Relaxed structures from a DFT study of C on O's site in a stack of amorphous Al2O3 between Mo(110) electrodes with 6.2 more O per nm²

They can include metastable forms and reference structures, such as a clean host or a free molecule. Learned potentials proposed many of the starting structures, and made any amorphous part.

A periodic cell (Al66CMo80O112), relaxed in r2SCAN:
259
Lattice="10.3305 0 0 -0.961 10.8722 0 -0.2995 -0.2662 28.168" pbc="T T T"
Mo 1.619 2.435 0.03
Mo 9.381 2.977 0.044
Mo 6.517 3.814 0.01
Mo 8.81 5.813 0.041
Mo 0.989 7.792 0.021
Mo 6.918 1.105 0.11
Mo 4.275 1.666 0.097
Mo 1.07 5.257 0.122
Mo 3.445 9.925 0.064
Mo 0.836 10.6 0.097
Mo 3.598 7.239 0.186
Mo -0.431 9.563 2.135
Mo 7.287 10.165 2.142
Mo 2.966 0.706 2.216
Mo 7.964 2.013 2.217
Mo 5.341 2.716 2.249
Mo 2.704 3.429 2.179
Mo 7.711 4.784 2.189
Mo 5.088 5.435 2.246
Mo 2.451 6.133 2.225
Mo -0.206 6.876 2.236
Mo 7.471 7.516 2.175
Mo 4.858 8.163 2.2
Mo 4.643 10.819 2.248
Mo 0.315 1.39 2.261
Mo 0.023 4.076 2.263
Mo 2.173 8.871 2.274
Mo 9.427 0.366 4.417
Mo 1.516 2.404 4.446
Mo 3.915 4.438 4.438
Mo 6.314 6.482 4.412
Mo 1.02 7.855 4.415
Mo 8.694 8.545 4.437
Mo 6.829 1.037 4.463
Mo 4.167 1.712 4.461
Mo 9.189 3.111 4.455
Mo 6.563 3.736 4.458
Mo 1.256 5.152 4.454
Mo 8.936 5.812 4.466
Mo 3.663 7.168 4.452
Mo 6.069 9.207 4.456
Mo 3.448 9.874 4.463
Mo 0.781 10.556 4.454
Mo 2.715 3.404 6.642
Mo 5.084 5.421 6.623
Mo 7.504 7.545 6.617
Mo -0.424 9.566 6.613
Mo 2.993 0.673 6.709
Mo 0.317 1.405 6.651
Mo 8.011 2.023 6.704
Mo 5.4 2.684 6.675
Mo 0.051 4.105 6.696
Mo 7.728 4.791 6.673
Mo 2.458 6.124 6.653
Mo -0.211 6.847 6.711
Mo 4.884 8.126 6.695
Mo 2.236 8.832 6.708
Mo 7.265 10.234 6.732
Mo 4.687 10.806 6.783
Mo 9.703 0.476 8.846
Mo 3.962 4.261 8.844
Mo 1.361 5.12 8.848
Mo 8.847 5.955 8.757
Mo 6.162 6.217 8.784
Mo 0.996 7.977 8.802
Mo 4.232 1.63 8.855
Mo 1.609 2.368 8.881
Mo 9.242 3.32 8.882
Mo 6.663 3.59 8.9
Mo 6.064 8.806 8.926
Mo 8.772 8.761 8.892
Mo 0.927 10.535 8.875
Mo 3.587 7.098 9.046
Mo 3.568 9.707 8.965
Mo 6.892 1.109 9.137
O 7.529 7.379 10.034
O -0.277 4.993 10.133
O 7.168 10.295 10.114
O 2.644 1.13 10.222
O -0.03 2.147 10.239
O 1.761 6.671 10.226
O 5.041 0.358 10.27
O 2.329 3.858 10.261
O 4.592 5.702 10.257
O 4.592 8.503 10.521
O 6.574 4.249 10.93
O 7.343 1.464 11.436
Al 0.282 6.547 11.356
Al 3.72 0.377 11.593
Al 8.184 -0.047 11.849
Al 2.77 3.251 11.819
Al 5.311 5.158 11.809
Al 7.634 7.233 11.802
Al -0.078 2.123 11.989
Al 7.367 3.095 11.977
O 8.98 6.204 12.149
O 0.486 8.201 12.114
O 9.895 0.419 12.226
O 4.021 2.066 12.18
O 5.958 6.774 12.293
O 8.047 8.902 12.29
Al 4.649 8.151 12.351
O 1.31 10.485 12.403
O 9.06 3.347 12.512
Al -0.368 9.78 12.467
O 3.693 9.919 12.61
O 3.708 4.603 12.671
O 0.966 5.478 12.681
O 3.102 7.345 12.682
O 1.419 2.63 12.843
Al 2.038 8.848 12.85
O 6.15 3.745 13.265
Al 9.655 4.891 13.303
Al 2.541 5.841 13.381
O 6.584 10.537 13.543
Al 4.727 2.657 13.685
Al 7.787 9.326 14.03
Al 4.781 10.403 14.049
O 5.105 8.569 14.098
O 5.583 1.293 14.285
O -0.809 9.628 14.272
O 8.269 5.229 14.389
O 1.724 8.618 14.567
Al 1.67 2.869 14.651
O 0.299 4.089 14.789
Al 6.947 4.146 14.828
O 3.384 2.553 14.861
O 7.409 7.957 15.003
O 2.386 5.547 15.133
O 8.163 2.869 15.362
O -0.326 6.928 15.351
Al 0.118 8.675 15.483
O 6.129 5.829 15.605
Al 8.239 6.52 15.556
Al 5.653 7.727 15.608
O 3.711 10.411 15.57
O 5.731 3.275 15.949
Al 2.807 8.997 15.928
Al 4.775 1.366 15.972
Al 0.637 5.56 15.983
O 0.972 2.153 16.154
O 3.923 7.65 16.23
Al 9.686 3.06 16.292
Al 3.171 6.135 16.69
O 1.322 9.229 16.841
Al 7.252 2.478 16.861
O 6.276 1.009 17.015
O 9.163 9.113 16.977
O -0.441 4.635 17.106
Al 5.789 4.787 17.088
O 6.28 8.957 17.053
O 1.526 6.361 17.323
O 8.08 6.602 17.314
O 3.561 1.359 17.417
Al 1.839 1.741 17.639
O 8.872 2.012 17.6
O 7.299 4.096 17.702
Al 7.794 8.288 17.72
C 4.148 5.064 17.943
Al 5.665 10.395 17.937
Al 0.128 9.659 18.006
O 5.347 6.187 18.202
O 1.181 0.423 18.541
Al 8.735 5.211 18.474
O 4.108 9.891 18.569
Al 4.13 0.487 18.878
O 1.789 3.027 18.878
Al 1.252 6.65 19.039
O 7.567 0.26 19.292
Al 8.537 1.861 19.335
Al 3.111 4.213 19.317
O -0.466 6.521 19.396
O 2.663 7.636 19.459
O 7.478 8.116 19.494
Al 6.216 6.713 19.644
O 0.033 8.949 19.576
O 9.36 3.791 19.693
O 5.167 1.384 19.894
O 7.522 5.591 19.866
O 2.14 10.432 19.972
O 2.014 5.384 20.11
Al 0.535 3.02 20.169
Al 3.278 9.103 20.208
O 7.237 2.698 20.289
O -0.323 1.386 20.363
Al 9.118 7.907 20.409
Al 0.42 10.599 20.49
O 3.808 3.449 20.744
Al 6.463 0.394 20.788
O 4.862 6.628 20.758
Al 7.799 4.263 20.937
Al 5.486 2.813 20.997
Al 3.073 6.588 20.995
O 4.714 9.659 21.132
O -1.011 9.814 21.491
O 1.125 3.46 21.817
O 6.135 4.402 21.816
O 2.645 8.122 21.832
Al 9.458 0.484 21.937
O 1.848 0.655 21.931
O 6.837 10.612 21.978
O 5.979 1.55 22.191
O 9.073 7.484 22.195
Al 2.892 3.776 22.261
O 8.904 4.692 22.286
O 3.42 5.476 22.445
Al 5.285 5.907 22.415
Al 5.807 9.181 22.444
O 8.877 2.114 22.474
O 6.247 7.48 22.658
Al -0.35 3.427 22.818
Al 7.322 1.905 23.226
Al -1.044 9.116 23.189
Al 2.915 0.849 23.261
O 3.607 2.534 23.288
Al 8.913 6.111 23.301
Al 2.195 8.568 23.441
O 10.017 0.142 23.667
O 2.822 10.2 23.745
O 0.479 8.587 23.933
O 5.3 9.184 24.158
O 7.051 3.29 24.296
O 0.013 5.795 24.321
O 5.136 5.893 24.323
O 0.119 3.039 24.428
O 7.584 6.119 24.435
O 7.893 8.943 24.37
Al 6.561 7.675 24.548
O 7.316 0.822 24.624
O 2.481 7.304 24.672
Al 0.445 1.299 24.825
O 2.164 1.289 24.83
O 2.545 4.323 24.894
Al 3.479 5.861 25.039
Al 4.158 10.29 24.973
Al 6.44 4.796 25.059
Al 3.512 2.653 25.194
Al 0.665 7.269 25.244
Al 7.591 10.54 25.192
O 4.819 1.142 25.381
Al 0.804 4.464 25.373
Al 6.282 2.149 25.505
O 5.109 3.579 25.766
O 9.893 0.477 26.092
O 1.158 5.975 26.493
O 6.56 7.721 26.456
O -0.377 8.105 26.498
O 4.155 9.45 26.516
O 7.03 4.991 26.812
O 4.055 5.893 26.758
O 7.31 2.315 26.941
O 0.343 3.473 26.866
O 6.781 10.402 26.895
O 2.956 2.647 26.983
Mo 8.371 7.937 27.899
Mo 5.879 6.366 27.967
Mo 5.689 8.938 27.974
Mo 9.356 0.251 28.109
Mo 3.814 4.252 28.149

A periodic cell (Al66Mo80O113), relaxed in HSE06:
259
Lattice="10.3305 0 0 -0.961 10.8722 0 -0.2995 -0.2662 28.168" pbc="T T T"
Mo 1.623 2.447 0.044
Mo 6.52 3.813 0.028
Mo 0.979 7.788 0.03
Mo 6.91 1.143 0.149
Mo 4.262 1.677 0.13
Mo 9.41 2.949 0.057
Mo 1.048 5.281 0.134
Mo 8.819 5.837 0.06
Mo 3.459 9.906 0.104
Mo 0.836 10.614 0.145
Mo 3.613 7.237 0.217
Mo 2.961 0.706 2.219
Mo 7.95 2.011 2.232
Mo 2.699 3.423 2.185
Mo 7.702 4.794 2.208
Mo 2.442 6.127 2.228
Mo 7.466 7.519 2.197
Mo 4.846 8.161 2.218
Mo -0.43 9.568 2.154
Mo 7.278 10.168 2.158
Mo 0.306 1.393 2.272
Mo 5.33 2.724 2.261
Mo 0.009 4.072 2.262
Mo 5.077 5.422 2.252
Mo -0.209 6.882 2.254
Mo 2.16 8.863 2.294
Mo 4.627 10.814 2.266
Mo 9.417 0.371 4.419
Mo 1.506 2.401 4.449
Mo 3.908 4.438 4.435
Mo 6.302 6.487 4.421
Mo 1.009 7.851 4.411
Mo 8.677 8.546 4.449
Mo 6.823 1.046 4.471
Mo 4.157 1.709 4.471
Mo 9.184 3.115 4.461
Mo 6.554 3.736 4.463
Mo 1.249 5.153 4.462
Mo 8.929 5.805 4.474
Mo 3.654 7.164 4.458
Mo 6.058 9.211 4.465
Mo 3.44 9.871 4.464
Mo 0.762 10.552 4.463
Mo 2.699 3.403 6.646
Mo 5.077 5.42 6.625
Mo 2.435 6.112 6.645
Mo 7.492 7.55 6.607
Mo -0.445 9.561 6.606
Mo 2.978 0.666 6.705
Mo 0.296 1.409 6.655
Mo 7.989 2.019 6.698
Mo 5.384 2.682 6.68
Mo 0.03 4.095 6.699
Mo 7.712 4.797 6.674
Mo -0.237 6.845 6.714
Mo 4.869 8.128 6.693
Mo 2.211 8.823 6.714
Mo 7.242 10.233 6.72
Mo 4.664 10.796 6.778
Mo 8.813 5.94 8.735
Mo 9.689 0.48 8.841
Mo 4.202 1.622 8.842
Mo 3.901 4.26 8.834
Mo 1.338 5.118 8.836
Mo 6.119 6.234 8.774
Mo 0.978 7.979 8.783
Mo 0.884 10.551 8.847
Mo 1.586 2.365 8.879
Mo 9.218 3.324 8.879
Mo 6.633 3.572 8.901
Mo 6.027 8.788 8.919
Mo 8.721 8.786 8.88
Mo 3.548 9.704 8.945
Mo 3.567 7.105 9.035
Mo 6.843 1.14 9.134
O 7.493 7.389 10.001
O -0.31 4.973 10.085
O 7.219 10.258 10.084
O 5.008 0.344 10.237
O 2.631 1.115 10.178
O -0.05 2.155 10.241
O 2.303 3.848 10.23
O 4.591 5.693 10.207
O 1.716 6.664 10.196
O 4.514 8.481 10.496
O 6.493 4.171 10.931
Al 0.224 6.521 11.347
O 7.302 1.431 11.406
Al 3.701 0.351 11.575
Al 8.185 -0.061 11.829
Al 2.732 3.225 11.8
Al 5.267 5.139 11.796
Al 7.588 7.227 11.774
Al -0.086 2.152 12.02
Al 7.296 3.054 12.018
O 8.912 6.177 12.108
O 0.438 8.182 12.092
O 9.885 0.425 12.219
O 3.989 2.037 12.155
O 5.908 6.776 12.259
O 8.017 8.885 12.286
O 1.294 10.444 12.347
Al 4.597 8.133 12.372
O 8.984 3.33 12.511
Al -0.396 9.771 12.454
O 3.663 4.588 12.6
O 3.684 9.896 12.605
O 0.873 5.477 12.666
O 3.059 7.295 12.711
Al 2 8.81 12.809
O 1.399 2.719 12.862
O 6.073 3.782 13.296
Al 9.554 4.875 13.337
Al 2.464 5.756 13.362
O 6.563 10.506 13.52
Al 4.682 2.63 13.665
Al 7.753 9.29 14.031
O 5.059 8.558 14.138
Al 4.771 10.423 14.061
O 5.612 1.328 14.295
O -0.835 9.597 14.259
O 8.146 5.346 14.393
O 1.726 8.636 14.53
Al 1.723 3.204 14.745
O 0.06 4.052 14.78
O 3.375 2.475 14.858
Al 6.771 4.306 14.904
O 2.233 5.077 14.995
O 7.41 7.935 15.05
O 7.99 3.044 15.437
O -0.192 6.944 15.422
Al 0.154 8.719 15.471
O 5.904 5.839 15.647
Al 8.399 6.573 15.585
Al 5.622 7.698 15.643
O 3.7 10.46 15.565
Al 2.832 9.008 15.855
Al 4.693 1.449 15.963
O 5.564 3.372 16.084
Al 0.809 5.587 16.1
O 0.969 2.323 16.227
Al 9.606 3.171 16.247
O 3.906 7.704 16.345
O 1.371 9.29 16.792
Al 7.112 2.63 16.921
O 6.349 9.117 17.014
O 9.228 9.122 16.996
O 6.176 1.117 17.084
O -0.433 4.72 17.14
Al 5.583 4.952 17.223
O 8.104 6.649 17.312
O 1.725 6.406 17.437
O 3.49 1.362 17.466
O 8.77 2.136 17.596
Al 1.757 1.717 17.67
Al 7.796 8.345 17.675
O 7.122 4.231 17.803
Al 3.577 6.698 17.777
O 3.873 4.819 17.917
Al 5.714 10.501 17.915
Al 0.222 9.58 18.023
O 5.433 6.632 18.11
Al 8.687 5.247 18.488
O 1.161 0.336 18.627
O 4.212 9.916 18.612
Al 4.184 0.494 18.852
O 1.695 2.983 18.941
Al 1.14 6.831 19.071
O 7.571 0.337 19.309
Al 8.488 1.956 19.331
Al 2.979 4.169 19.256
O 2.969 7.587 19.28
O 0.33 8.571 19.445
O -0.515 6.383 19.485
O 7.585 8.197 19.476
Al 6.28 6.855 19.624
O 9.276 3.796 19.71
O 7.474 5.652 19.906
O 2.188 10.35 19.892
O 5.127 1.362 19.979
O 2.06 5.49 20.034
Al 0.451 3.053 20.202
Al 3.399 9.104 20.171
O 7.175 2.749 20.292
O -0.36 1.44 20.35
Al 9.177 7.88 20.388
Al 1.512 -0.16 20.471
O 3.812 3.51 20.662
Al 6.489 0.399 20.805
O 4.946 6.646 20.768
Al 7.755 4.304 20.949
Al 5.473 2.81 21.037
Al 3.171 6.553 20.977
O 4.756 9.659 21.188
O -0.847 9.811 21.293
O 2.615 8.096 21.698
O 2.013 0.786 21.832
O 1.108 3.535 21.807
Al 9.495 0.489 21.856
O 6.12 4.391 21.865
O 6.921 10.566 21.947
O 6.041 1.541 22.214
Al 2.9 3.786 22.213
O 9.053 7.531 22.194
O 8.878 4.711 22.307
O 3.445 5.477 22.411
O 8.903 2.116 22.49
Al 5.312 5.904 22.452
Al 5.862 9.212 22.501
O 6.218 7.499 22.742
Al -0.355 3.458 22.845
Al -0.995 9.155 23.142
Al 2.985 0.88 23.242
Al 7.355 1.957 23.262
O 3.643 2.581 23.261
Al 8.913 6.141 23.314
Al 2.202 8.528 23.361
O -0.113 0.127 23.485
O 2.825 10.165 23.7
O 0.501 8.551 23.887
O 5.365 9.27 24.218
O 7.029 3.317 24.34
O 0.012 5.786 24.33
O 5.121 5.834 24.341
O 7.924 9.003 24.346
O 0.143 3.025 24.435
O 7.589 6.145 24.464
O 7.372 0.872 24.645
O 2.503 7.291 24.62
Al 6.618 7.715 24.592
Al 0.461 1.252 24.766
O 2.19 1.301 24.788
O 2.558 4.319 24.919
Al 4.117 10.289 24.984
Al 6.439 4.817 25.114
Al 3.479 5.856 25.082
Al 3.512 2.661 25.205
Al 0.683 7.264 25.245
O 4.825 1.161 25.304
Al 7.492 10.505 25.278
Al 0.814 4.453 25.396
Al 6.288 2.151 25.54
O 5.115 3.575 25.877
O 9.881 0.422 26.009
O 1.193 5.979 26.495
O 6.586 7.755 26.484
O -0.372 8.083 26.502
O 4.137 9.504 26.544
O 4.071 5.912 26.788
O 0.334 3.485 26.895
O 7.042 5.009 26.86
O 7.319 2.323 26.975
O 2.948 2.635 27
O 6.761 10.424 26.957
Mo 8.396 7.921 27.921
Mo 5.882 6.395 27.999
Mo 5.677 8.943 28.009
Mo 9.373 0.289 28.091
Mo 3.852 4.253 28.134

A periodic cell (Al66CMo80O112, net moment 1 μB), relaxed in HSE06:
259
Lattice="10.3305 0 0 -0.961 10.8722 0 -0.2995 -0.2662 28.168" pbc="T T T"
Mo 6.525 3.786 0.006
Mo 0.989 7.775 0.039
Mo 6.931 1.125 0.146
Mo 4.268 1.654 0.108
Mo 1.621 2.43 0.051
Mo 9.411 2.945 0.066
Mo 1.059 5.267 0.141
Mo 8.828 5.824 0.07
Mo 3.464 9.9 0.1
Mo 0.834 10.596 0.138
Mo 3.623 7.222 0.212
Mo 2.973 0.693 2.216
Mo 7.962 2.001 2.228
Mo 5.341 2.722 2.239
Mo 2.711 3.403 2.18
Mo 7.718 4.79 2.207
Mo 5.087 5.403 2.228
Mo 2.458 6.108 2.224
Mo 7.475 7.507 2.195
Mo 4.855 8.149 2.214
Mo -0.419 9.559 2.152
Mo 7.288 10.154 2.158
Mo 0.316 1.378 2.272
Mo 0.02 4.063 2.265
Mo -0.196 6.872 2.258
Mo 2.172 8.851 2.29
Mo 4.636 10.804 2.259
Mo 9.431 0.36 4.414
Mo 1.521 2.391 4.444
Mo 3.926 4.425 4.423
Mo 6.314 6.477 4.418
Mo 1.024 7.839 4.405
Mo 8.691 8.534 4.448
Mo 6.833 1.037 4.465
Mo 4.171 1.695 4.464
Mo 9.197 3.104 4.457
Mo 6.564 3.727 4.453
Mo 1.266 5.142 4.459
Mo 8.942 5.794 4.471
Mo 3.671 7.151 4.453
Mo 6.072 9.199 4.46
Mo 3.455 9.859 4.461
Mo 0.777 10.539 4.458
Mo 0.313 1.398 6.65
Mo 2.718 3.393 6.638
Mo 5.095 5.412 6.621
Mo 2.454 6.097 6.64
Mo 7.51 7.54 6.605
Mo -0.429 9.55 6.599
Mo 2.994 0.658 6.698
Mo 8.005 2.006 6.687
Mo 5.398 2.673 6.672
Mo 0.051 4.082 6.691
Mo 7.728 4.791 6.669
Mo -0.217 6.835 6.711
Mo 4.884 8.116 6.694
Mo 2.23 8.811 6.71
Mo 7.254 10.223 6.716
Mo 4.679 10.785 6.776
Mo 8.835 5.927 8.729
Mo 9.708 0.478 8.835
Mo 4.225 1.613 8.841
Mo 3.912 4.262 8.836
Mo 1.357 5.104 8.835
Mo 6.137 6.221 8.782
Mo 0.996 7.969 8.771
Mo 0.9 10.54 8.835
Mo 1.614 2.358 8.878
Mo 9.242 3.303 8.863
Mo 6.646 3.56 8.883
Mo 6.042 8.773 8.917
Mo 8.735 8.773 8.873
Mo 3.569 9.701 8.945
Mo 3.588 7.096 9.038
Mo 6.861 1.142 9.139
O -0.304 4.919 10.042
O 7.514 7.389 9.994
O 7.254 10.242 10.063
O 5.025 0.341 10.237
O 2.659 1.087 10.155
O -0.025 2.143 10.222
O 2.331 3.837 10.232
O 4.614 5.679 10.208
O 1.72 6.658 10.191
O 4.525 8.475 10.477
O 6.53 4.184 10.883
O 7.338 1.43 11.355
Al 0.273 6.577 11.386
Al 3.731 0.39 11.606
Al 8.215 -0.069 11.819
Al 2.749 3.277 11.838
Al 5.311 5.127 11.816
Al 7.619 7.24 11.78
Al -0.055 2.162 12.012
Al 7.326 3.056 11.982
O 4.018 2.088 12.143
O 8.96 6.195 12.066
O 0.474 8.234 12.085
O 9.911 0.435 12.195
O 5.936 6.78 12.237
O 8.034 8.901 12.279
Al 4.621 8.132 12.384
O 1.322 10.488 12.371
O 9.01 3.342 12.465
Al -0.361 9.81 12.495
O 3.688 4.629 12.617
O 3.699 9.899 12.587
O 0.913 5.494 12.658
O 3.072 7.318 12.712
O 1.413 2.734 12.849
Al 2.035 8.848 12.837
O 6.107 3.805 13.228
Al 9.598 4.871 13.331
Al 2.487 5.79 13.399
O 6.581 10.526 13.496
Al 4.719 2.665 13.691
Al 7.76 9.311 14.033
O 5.094 8.569 14.119
Al 4.787 10.422 14.056
O 5.615 1.313 14.239
O 8.179 5.348 14.333
O -0.829 9.627 14.267
O 1.718 8.641 14.541
O 3.379 2.484 14.839
Al 1.743 3.229 14.792
O 0.081 4.041 14.76
Al 6.829 4.295 14.861
O 2.227 5.111 15.014
O 7.418 7.957 15.031
O 8.055 3.02 15.381
O -0.226 6.95 15.376
Al 0.135 8.718 15.491
O 3.699 10.469 15.538
O 6.006 5.864 15.598
Al 8.358 6.567 15.561
Al 5.629 7.715 15.666
Al 4.69 1.455 15.95
O 5.629 3.336 15.915
Al 2.813 9.037 15.879
Al 0.798 5.641 16.121
O 0.987 2.339 16.252
Al 9.634 3.173 16.25
O 3.901 7.739 16.317
O 1.343 9.353 16.787
Al 7.134 2.624 16.852
O 6.359 9.147 16.98
O 9.213 9.109 17.006
O 6.176 1.126 17.056
O -0.413 4.725 17.136
Al 5.617 4.967 17.164
O 8.122 6.657 17.295
O 3.468 1.325 17.436
O 1.622 6.561 17.415
O 8.771 2.129 17.585
Al 1.755 1.73 17.713
O 7.179 4.236 17.7
Al 3.551 6.674 17.726
Al 7.77 8.334 17.684
C 3.875 4.758 17.86
Al 5.701 10.509 17.895
Al 0.192 9.602 18.026
O 5.476 6.729 18.069
Al 8.68 5.261 18.462
O 4.197 9.914 18.58
O 1.133 0.342 18.66
Al 4.166 0.494 18.831
O 1.645 2.937 19.021
Al 1.138 6.819 19.098
O 7.542 0.33 19.304
Al 8.451 1.948 19.314
Al 2.937 4.142 19.324
O 2.932 7.573 19.296
O -0.545 6.455 19.469
O 7.555 8.206 19.488
O 0.293 8.685 19.529
Al 6.247 6.849 19.612
O 9.255 3.828 19.721
O 5.113 1.37 19.945
O 7.446 5.643 19.875
O 2.203 10.356 19.893
O 1.966 5.485 20.127
Al 3.394 9.094 20.134
Al 0.401 3.038 20.238
O 7.155 2.743 20.292
O 9.877 1.456 20.386
Al 9.136 7.911 20.402
Al 0.54 10.568 20.47
Al 6.448 0.405 20.791
O 3.744 3.465 20.768
O 4.919 6.634 20.776
Al 7.743 4.304 20.924
Al 5.434 2.822 20.998
Al 3.136 6.544 20.983
O 4.733 9.649 21.168
O -0.943 9.8 21.342
O 2.601 8.097 21.719
Al 9.437 0.49 21.868
O 1.955 0.638 21.874
O 1.063 3.485 21.865
O 6.109 4.387 21.858
O 6.855 10.584 21.975
O 5.961 1.546 22.204
O 9.037 7.522 22.214
Al 2.854 3.782 22.272
O 8.844 4.704 22.323
Al 5.294 5.888 22.438
O 3.422 5.481 22.463
Al 5.82 9.197 22.484
O 8.836 2.106 22.554
O 6.2 7.487 22.748
Al -0.411 3.44 22.866
Al -1.025 9.154 23.148
Al 2.931 0.841 23.256
Al 7.263 1.945 23.263
O 3.571 2.552 23.331
Al 8.898 6.137 23.316
Al 2.19 8.539 23.366
O -0.206 0.128 23.531
O 2.827 10.169 23.738
O 0.484 8.571 23.903
O 5.347 9.246 24.219
O 6.924 3.3 24.365
O -0.007 5.797 24.354
O 5.118 5.804 24.351
O 7.911 8.988 24.372
O 0.104 3.036 24.465
O 7.583 6.143 24.482
O 2.48 7.297 24.635
Al 6.604 7.713 24.582
O 7.269 0.847 24.661
Al 0.409 1.262 24.772
O 2.133 1.256 24.821
O 2.538 4.314 24.955
Al 3.467 5.858 25.041
Al 4.135 10.307 24.988
Al 6.443 4.832 25.133
Al 3.434 2.613 25.22
Al 0.669 7.28 25.246
Al 7.472 10.515 25.247
O 4.77 1.174 25.386
Al 0.787 4.463 25.404
Al 6.249 2.146 25.585
O 9.828 0.455 26.028
O 5.111 3.59 26.05
O 1.167 5.991 26.52
O 6.585 7.745 26.494
O -0.365 8.106 26.53
O 4.156 9.516 26.555
O 4.066 5.933 26.765
O 0.334 3.479 26.913
O 7.075 5.008 26.87
O 7.349 2.307 26.972
O 2.922 2.621 27.01
O 6.763 10.408 26.957
Mo 8.398 7.925 27.931
Mo 5.893 6.394 27.994
Mo 5.686 8.936 28.008
Mo 9.373 0.277 28.084
Mo 3.877 4.258 28.053
